Relaxed crystal structures

Cu2ZnGeSeS3 (Cm), relaxed in r2SCAN+rVV10:
{"group": "Cm", "cell": {"a": 7.567, "b": 7.507, "c": 6.549, "beta": 125.03}, "sites": [["Cu", "4b", 0, 0.2343, 0], ["Zn", "2a", 0.4942, 0, 0.4784], ["Ge", "2a", 0.986, 0, 0.4839], ["Se", "2a", 0.3681, 0, 0.7487], ["S", "2a", 0.8716, 0, 0.7349], ["S", "4b", 0.3642, 0.2584, 0.2309]]}
